Relaxed structures from a DFT study of Sb on Si's site at the 90° Shockley partial in Si (Fd-3m)

They can include metastable forms and reference structures, such as a clean host or a free molecule. Learned potentials proposed many of the starting structures, and made any amorphous part.

The defect in the dipole's cell (SbSi575, net moment 1 μB), relaxed in r2SCAN:
576
Lattice="18.8433 -18.9121 -0.0004 21.0148 18.9121 -0.0003 0 0 15.3992" pbc="T T T"
Si 16.46 -12.988 0.042
Si 23.085 -12.99 0.043
Si 18.674 -12.201 0.036
Si 25.257 -12.155 0.037
Si 11.929 -9.852 0.028
Si 7.474 -6.657 0.049
Si 9.705 -5.789 0.045
Si 30.736 3.371 0.048
Si 30.721 5.79 0.036
Si 32.952 6.661 0.043
Si 26.253 9.059 0
Si 28.494 9.856 0.03
Si 15.173 12.168 0.03
Si 21.754 12.213 0.035
Si 17.346 13.002 0.036
Si 23.969 13 0.045
Si 21.01 -16.15 0.096
Si 16.561 -15.347 0.081
Si 9.695 -3.373 0.066
Si 31.82 -2.907 0.092
Si 5.069 -2.748 0.105
Si 35.365 2.76 0.091
Si 8.646 2.898 0.128
Si 4.342 3.57 0.099
Si 17.251 15.354 0.086
Si 23.873 15.36 0.087
Si 19.427 16.163 0.09
Si 37.972 -0.389 0.167
Si 2.488 0.405 0.184
Si 35.724 0.407 0.215
Si 4.743 -0.392 0.256
Si 31.569 -0.602 0.359
Si 9.09 0.619 0.53
Si 11.357 0.629 1.424
Sb 29.138 -0.521 1.608
Si 15.737 -0.397 1.693
Si 24.653 0.413 1.717
Si 26.398 -3.596 1.824
Si 13.146 -3.475 1.823
Si 19.895 -3.542 1.832
Si 28.633 -3.019 1.825
Si 15.446 -2.743 1.82
Si 22.131 -2.734 1.825
Si 22.395 -0.384 1.766
Si 17.997 0.395 1.758
Si 18.28 2.744 1.818
Si 24.959 2.756 1.83
Si 11.774 2.91 1.784
Si 27.259 3.484 1.833
Si 13.989 3.596 1.804
Si 20.516 3.551 1.832
Si 14.052 5.934 1.844
Si 15.293 -9.841 1.926
Si 21.943 -9.846 1.918
Si 28.52 -9.795 1.868
Si 17.525 -9.056 1.916
Si 24.139 -9.042 1.91
Si 30.741 -6.786 1.866
Si 17.556 -6.693 1.876
Si 24.154 -6.7 1.873
Si 13.083 -5.856 1.877
Si 19.789 -5.901 1.87
Si 26.359 -5.934 1.855
Si 20.627 5.91 1.869
Si 27.334 5.865 1.882
Si 16.258 6.703 1.866
Si 22.86 6.703 1.879
Si 9.686 6.801 1.862
Si 16.282 9.047 1.905
Si 22.896 9.066 1.917
Si 11.905 9.81 1.867
Si 25.128 9.85 1.929
Si 18.477 9.855 1.915
Si 17.698 -16.142 2.015
Si 19.894 -15.349 2.013
Si 13.092 -13.022 1.974
Si 19.787 -12.994 1.967
Si 15.319 -12.212 1.961
Si 21.984 -12.2 1.962
Si 10.813 -9.029 1.954
Si 10.826 -6.624 1.957
Si 32.921 -5.981 1.961
Si 6.319 -5.887 1.979
Si 32.869 -3.651 2.027
Si 6.246 -3.514 2.017
Si 34.999 -2.756 2.019
Si 8.466 -2.649 2.027
Si 31.959 2.648 2.008
Si 5.439 2.769 2.034
Si 34.18 3.518 2.005
Si 7.567 3.662 2.04
Si 7.508 5.994 1.968
Si 29.596 6.621 1.952
Si 29.609 9.028 1.954
Si 18.443 12.209 1.956
Si 25.106 12.22 1.964
Si 20.64 13.005 1.965
Si 20.538 15.36 2.009
Si 22.735 16.153 2.019
Si 1.419 -0.398 2.103
Si 39.028 0.411 2.094
Si 34.666 -0.404 2.163
Si 5.809 0.422 2.205
Si 32.397 0.314 2.319
Si 8.087 -0.311 2.389
Si 12.371 -0.305 3.419
Si 14.663 0.405 3.593
Si 12.023 -2.648 3.74
Si 19.07 -0.4 3.691
Si 25.617 -0.395 3.674
Si 21.321 0.41 3.7
Si 27.828 0.391 3.677
Si 14.994 2.748 3.721
Si 17.216 3.539 3.746
Si 10.773 3.759 3.735
Si 18.636 -9.844 3.846
Si 25.223 -9.827 3.84
Si 14.166 -9.053 3.846
Si 20.85 -9.051 3.839
Si 27.419 -9.052 3.796
Si 14.194 -6.671 3.807
Si 20.877 -6.694 3.801
Si 27.42 -6.733 3.783
Si 29.645 -6.079 3.791
Si 16.449 -5.905 3.796
Si 23.09 -5.891 3.795
Si 29.659 -3.78 3.782
Si 16.547 -3.541 3.752
Si 23.183 -3.535 3.76
Si 18.808 -2.752 3.753
Si 25.401 -2.748 3.751
Si 28.355 2.699 3.783
Si 21.599 2.761 3.755
Si 23.858 3.552 3.762
Si 17.322 5.895 3.786
Si 23.965 5.914 3.8
Si 10.779 6.064 3.774
Si 12.998 6.74 3.773
Si 19.536 6.7 3.798
Si 26.22 6.68 3.812
Si 13.003 9.06 3.794
Si 19.57 9.059 3.835
Si 26.253 9.059 3.849
Si 15.199 9.835 3.835
Si 21.785 9.853 3.846
Si 21.009 -16.152 3.946
Si 16.556 -15.35 3.932
Si 16.456 -12.991 3.892
Si 23.083 -12.993 3.893
Si 18.671 -12.204 3.886
Si 25.255 -12.16 3.887
Si 11.926 -9.856 3.878
Si 7.475 -6.658 3.898
Si 9.705 -5.79 3.894
Si 9.696 -3.373 3.915
Si 35.36 2.755 3.943
Si 30.719 3.36 3.906
Si 4.341 3.567 3.949
Si 30.711 5.783 3.889
Si 32.944 6.655 3.893
Si 28.494 9.855 3.878
Si 15.171 12.168 3.881
Si 21.754 12.213 3.885
Si 17.344 13.003 3.887
Si 23.97 13 3.894
Si 17.248 15.355 3.936
Si 23.873 15.359 3.937
Si 19.424 16.162 3.942
Si 31.775 -2.879 3.954
Si 5.07 -2.748 3.954
Si 37.96 -0.392 4.026
Si 2.487 0.403 4.035
Si 8.647 2.898 3.977
Si 4.743 -0.392 4.105
Si 35.705 0.402 4.082
Si 31.303 -0.595 4.283
Si 9.092 0.62 4.379
Si 29.053 -0.608 5.342
Si 11.359 0.629 5.274
Si 15.737 -0.397 5.544
Si 22.356 -0.384 5.642
Si 17.997 0.394 5.611
Si 24.593 0.419 5.614
Si 11.775 2.911 5.634
Si 28.52 -9.798 5.719
Si 30.743 -6.8 5.724
Si 17.554 -6.695 5.727
Si 24.159 -6.695 5.723
Si 13.083 -5.856 5.727
Si 19.785 -5.903 5.722
Si 26.365 -5.927 5.704
Si 26.424 -3.589 5.675
Si 13.146 -3.475 5.673
Si 19.888 -3.545 5.685
Si 28.636 -2.897 5.657
Si 15.446 -2.743 5.67
Si 22.12 -2.737 5.683
Si 18.279 2.743 5.669
Si 24.949 2.761 5.689
Si 27.246 3.514 5.709
Si 13.989 3.596 5.654
Si 20.514 3.551 5.684
Si 14.052 5.934 5.694
Si 20.627 5.91 5.719
Si 27.325 5.885 5.745
Si 16.258 6.703 5.716
Si 22.859 6.703 5.73
Si 9.686 6.798 5.712
Si 11.906 9.799 5.722
Si 13.089 -13.023 5.823
Si 19.787 -12.994 5.817
Si 15.316 -12.213 5.811
Si 21.984 -12.199 5.812
Si 15.291 -9.842 5.776
Si 21.945 -9.845 5.769
Si 17.522 -9.058 5.766
Si 10.813 -9.028 5.804
Si 24.14 -9.039 5.76
Si 10.826 -6.623 5.807
Si 32.916 -5.977 5.808
Si 6.319 -5.887 5.828
Si 7.508 5.992 5.818
Si 29.593 6.625 5.805
Si 16.282 9.047 5.754
Si 29.609 9.031 5.804
Si 22.896 9.066 5.766
Si 25.128 9.849 5.778
Si 18.477 9.854 5.765
Si 18.443 12.209 5.806
Si 25.107 12.22 5.813
Si 20.641 13.004 5.815
Si 17.697 -16.143 5.864
Si 19.894 -15.349 5.862
Si 32.856 -3.643 5.869
Si 6.248 -3.515 5.866
Si 34.989 -2.759 5.868
Si 8.468 -2.65 5.876
Si 39.027 0.411 5.945
Si 31.953 2.649 5.862
Si 5.44 2.768 5.884
Si 34.177 3.517 5.854
Si 7.568 3.661 5.889
Si 20.538 15.359 5.859
Si 22.735 16.153 5.868
Si 1.419 -0.399 5.953
Si 34.613 -0.413 6.016
Si 5.812 0.422 6.053
Si 8.09 -0.312 6.237
Si 32.319 0.303 6.169
Si 12.37 -0.305 7.269
Si 28.024 0.316 7.312
Si 14.662 0.405 7.444
Si 25.73 -0.392 7.474
Si 27.421 -9.05 7.646
Si 27.424 -6.73 7.631
Si 29.643 -6.054 7.63
Si 16.448 -5.904 7.647
Si 23.094 -5.887 7.644
Si 29.649 -3.749 7.598
Si 16.545 -3.541 7.604
Si 23.194 -3.531 7.607
Si 18.804 -2.752 7.606
Si 25.414 -2.737 7.588
Si 12.023 -2.647 7.59
Si 19.057 -0.4 7.552
Si 21.301 0.413 7.568
Si 14.993 2.748 7.571
Si 28.389 2.659 7.602
Si 21.594 2.763 7.61
Si 17.215 3.538 7.596
Si 23.854 3.556 7.618
Si 10.773 3.758 7.585
Si 17.322 5.894 7.636
Si 10.779 6.063 7.625
Si 12.999 6.737 7.626
Si 19.535 6.7 7.648
Si 13.004 9.056 7.648
Si 16.456 -12.99 7.741
Si 23.084 -12.991 7.742
Si 18.671 -12.203 7.735
Si 25.256 -12.158 7.737
Si 11.928 -9.852 7.728
Si 18.637 -9.843 7.696
Si 25.225 -9.824 7.689
Si 14.167 -9.051 7.696
Si 20.851 -9.049 7.688
Si 7.475 -6.656 7.748
Si 14.195 -6.67 7.657
Si 20.88 -6.691 7.65
Si 9.705 -5.789 7.744
Si 30.716 5.793 7.739
Si 23.962 5.918 7.654
Si 26.215 6.69 7.671
Si 32.948 6.661 7.743
Si 19.571 9.058 7.684
Si 26.25 9.067 7.704
Si 15.199 9.835 7.682
Si 21.785 9.852 7.696
Si 28.493 9.857 7.729
Si 15.17 12.17 7.726
Si 21.756 12.212 7.733
Si 17.344 13.002 7.735
Si 23.971 13 7.743
Si 21.012 -16.151 7.794
Si 16.556 -15.35 7.78
Si 9.696 -3.373 7.765
Si 31.777 -2.885 7.81
Si 5.072 -2.749 7.803
Si 35.359 2.755 7.79
Si 8.647 2.897 7.827
Si 30.725 3.376 7.754
Si 4.343 3.569 7.798
Si 17.245 15.355 7.784
Si 23.875 15.359 7.784
Si 19.423 16.162 7.789
Si 37.949 -0.393 7.869
Si 2.496 0.405 7.879
Si 35.686 0.399 7.92
Si 4.749 -0.392 7.952
Si 31.324 -0.605 8.182
Si 9.091 0.619 8.229
Si 29.068 -0.61 9.15
Si 11.358 0.628 9.124
Si 15.731 -0.397 9.398
Si 24.665 0.407 9.424
Si 26.434 -3.582 9.516
Si 13.145 -3.475 9.524
Si 19.896 -3.542 9.534
Si 28.65 -2.894 9.498
Si 15.443 -2.743 9.522
Si 22.131 -2.734 9.528
Si 22.403 -0.384 9.472
Si 17.987 0.396 9.467
Si 18.276 2.745 9.521
Si 24.967 2.753 9.53
Si 11.774 2.91 9.485
Si 27.269 3.486 9.535
Si 13.988 3.595 9.505
Si 20.511 3.554 9.536
Si 14.053 5.932 9.545
Si 15.294 -9.839 9.625
Si 21.947 -9.843 9.618
Si 28.521 -9.796 9.568
Si 17.525 -9.055 9.616
Si 24.143 -9.035 9.61
Si 30.739 -6.785 9.565
Si 17.557 -6.692 9.576
Si 24.164 -6.692 9.572
Si 13.082 -5.856 9.577
Si 19.789 -5.9 9.571
Si 26.369 -5.92 9.551
Si 20.625 5.912 9.571
Si 27.335 5.867 9.583
Si 16.258 6.702 9.564
Si 22.857 6.706 9.582
Si 9.686 6.799 9.562
Si 16.283 9.045 9.601
Si 22.895 9.068 9.618
Si 11.904 9.81 9.568
Si 18.478 9.853 9.613
Si 25.126 9.856 9.63
Si 17.701 -16.141 9.71
Si 19.897 -15.347 9.71
Si 13.093 -13.017 9.672
Si 19.789 -12.992 9.666
Si 15.32 -12.209 9.66
Si 21.986 -12.197 9.661
Si 10.813 -9.026 9.654
Si 10.825 -6.622 9.657
Si 32.92 -5.982 9.656
Si 6.319 -5.886 9.678
Si 32.864 -3.651 9.719
Si 6.247 -3.514 9.716
Si 34.994 -2.759 9.719
Si 8.467 -2.649 9.726
Si 31.962 2.658 9.71
Si 5.44 2.769 9.733
Si 34.184 3.523 9.703
Si 7.568 3.662 9.739
Si 7.508 5.993 9.668
Si 29.595 6.629 9.653
Si 29.608 9.033 9.654
Si 18.445 12.207 9.652
Si 25.105 12.224 9.665
Si 20.642 13.003 9.663
Si 20.541 15.358 9.705
Si 22.738 16.153 9.715
Si 1.427 -0.398 9.792
Si 39.039 0.413 9.777
Si 34.634 -0.411 9.873
Si 5.811 0.422 9.903
Si 32.35 0.318 10.037
Si 8.089 -0.311 10.088
Si 12.367 -0.305 11.121
Si 28.058 0.313 11.151
Si 25.757 -0.392 11.319
Si 14.658 0.405 11.296
Si 29.656 -3.74 11.447
Si 25.426 -2.735 11.433
Si 12.022 -2.648 11.44
Si 19.073 -0.399 11.393
Si 21.327 0.41 11.4
Si 14.992 2.748 11.422
Si 28.4 2.659 11.448
Si 17.213 3.54 11.448
Si 10.772 3.759 11.435
Si 18.64 -9.84 11.545
Si 25.227 -9.822 11.539
Si 14.169 -9.048 11.546
Si 20.854 -9.046 11.538
Si 27.423 -9.046 11.495
Si 14.196 -6.668 11.507
Si 20.884 -6.688 11.5
Si 27.427 -6.725 11.479
Si 29.646 -6.046 11.479
Si 16.45 -5.902 11.496
Si 23.099 -5.884 11.492
Si 16.548 -3.54 11.452
Si 23.203 -3.527 11.455
Si 18.808 -2.751 11.454
Si 21.602 2.761 11.454
Si 23.863 3.551 11.458
Si 17.32 5.897 11.487
Si 23.967 5.914 11.499
Si 10.779 6.064 11.475
Si 12.998 6.74 11.474
Si 19.534 6.702 11.499
Si 26.22 6.685 11.508
Si 13.003 9.06 11.493
Si 19.57 9.06 11.535
Si 26.252 9.063 11.548
Si 15.202 9.83 11.53
Si 21.784 9.854 11.547
Si 21.011 -16.151 11.644
Si 16.565 -15.345 11.628
Si 16.462 -12.986 11.59
Si 23.085 -12.99 11.592
Si 18.676 -12.199 11.585
Si 25.256 -12.156 11.587
Si 11.93 -9.849 11.577
Si 7.475 -6.656 11.598
Si 9.705 -5.789 11.594
Si 9.694 -3.373 11.616
Si 35.371 2.762 11.636
Si 30.734 3.384 11.6
Si 4.343 3.569 11.648
Si 30.72 5.798 11.588
Si 32.952 6.665 11.593
Si 28.493 9.857 11.579
Si 15.177 12.161 11.571
Si 21.755 12.213 11.584
Si 17.348 12.999 11.583
Si 23.969 13.002 11.595
Si 17.255 15.35 11.63
Si 23.874 15.36 11.636
Si 19.431 16.161 11.636
Si 31.79 -2.889 11.658
Si 5.07 -2.748 11.653
Si 37.985 -0.39 11.705
Si 2.49 0.405 11.729
Si 35.744 0.412 11.746
Si 8.646 2.898 11.677
Si 4.745 -0.392 11.802
Si 31.363 -0.605 12.031
Si 9.089 0.62 12.081
Si 29.106 -0.605 13.001
Si 11.355 0.629 12.975
Si 15.736 -0.397 13.243
Si 28.656 -2.883 13.349
Si 22.407 -0.384 13.317
Si 17.997 0.395 13.309
Si 24.671 0.408 13.264
Si 11.774 2.91 13.335
Si 28.52 -9.795 13.418
Si 30.742 -6.787 13.412
Si 17.559 -6.69 13.426
Si 24.167 -6.689 13.421
Si 13.083 -5.855 13.427
Si 19.791 -5.899 13.419
Si 26.373 -5.917 13.4
Si 26.441 -3.578 13.363
Si 13.146 -3.475 13.373
Si 19.898 -3.54 13.382
Si 15.445 -2.742 13.37
Si 22.134 -2.733 13.374
Si 18.28 2.744 13.368
Si 24.968 2.755 13.377
Si 27.266 3.501 13.37
Si 13.987 3.597 13.354
Si 20.515 3.552 13.382
Si 14.051 5.935 13.394
Si 20.627 5.911 13.419
Si 27.334 5.877 13.427
Si 16.257 6.704 13.416
Si 22.86 6.703 13.428
Si 9.685 6.801 13.412
Si 11.905 9.809 13.417
Si 13.1 -13.01 13.521
Si 19.789 -12.991 13.516
Si 15.326 -12.205 13.51
Si 21.986 -12.196 13.511
Si 15.297 -9.836 13.475
Si 21.949 -9.841 13.468
Si 17.528 -9.053 13.465
Si 10.814 -9.026 13.504
Si 24.145 -9.033 13.459
Si 10.826 -6.622 13.507
Si 32.928 -5.996 13.501
Si 6.318 -5.887 13.529
Si 31.98 2.674 13.55
Si 7.508 5.994 13.518
Si 29.597 6.629 13.503
Si 16.281 9.048 13.454
Si 29.61 9.033 13.504
Si 22.896 9.066 13.467
Si 25.128 9.85 13.479
Si 18.477 9.855 13.465
Si 18.444 12.208 13.505
Si 25.106 12.22 13.514
Si 20.641 13.005 13.515
Si 17.701 -16.14 13.562
Si 19.897 -15.347 13.561
Si 32.881 -3.67 13.556
Si 6.246 -3.514 13.566
Si 35.006 -2.763 13.562
Si 8.466 -2.649 13.576
Si 1.424 -0.397 13.648
Si 39.036 0.413 13.635
Si 5.439 2.769 13.584
Si 34.197 3.534 13.551
Si 7.567 3.662 13.589
Si 20.54 15.36 13.557
Si 22.737 16.154 13.567
Si 34.708 -0.406 13.685
Si 5.808 0.422 13.754
Si 32.466 0.352 13.809
Si 8.086 -0.312 13.939
Si 28.011 0.371 14.918
Si 12.37 -0.305 14.969
Si 14.662 0.405 15.143
Si 19.073 -0.4 15.239
Si 25.742 -0.39 15.172
Si 21.326 0.41 15.244
Si 27.424 -9.042 15.346
Si 20.883 -6.688 15.349
Si 27.429 -6.719 15.33
Si 29.652 -6.045 15.328
Si 16.45 -5.903 15.345
Si 23.098 -5.884 15.341
Si 29.672 -3.736 15.288
Si 16.548 -3.54 15.301
Si 23.201 -3.526 15.304
Si 18.809 -2.751 15.302
Si 25.425 -2.736 15.279
Si 12.023 -2.648 15.29
Si 14.994 2.748 15.27
Si 28.39 2.69 15.287
Si 21.602 2.761 15.303
Si 17.216 3.539 15.296
Si 23.863 3.551 15.306
Si 10.772 3.759 15.285
Si 17.322 5.896 15.336
Si 23.967 5.914 15.349
Si 10.779 6.064 15.324
Si 12.998 6.741 15.324
Si 19.536 6.7 15.347
Si 13.003 9.061 15.343
Si 18.639 -9.841 15.395
Si 25.227 -9.82 15.389
Si 14.168 -9.05 15.396
Si 20.853 -9.047 15.387
Si 14.196 -6.669 15.356
Si 26.222 6.679 15.361
Si 19.57 9.059 15.385
Si 15.2 9.834 15.384
Si 21.785 9.853 15.396
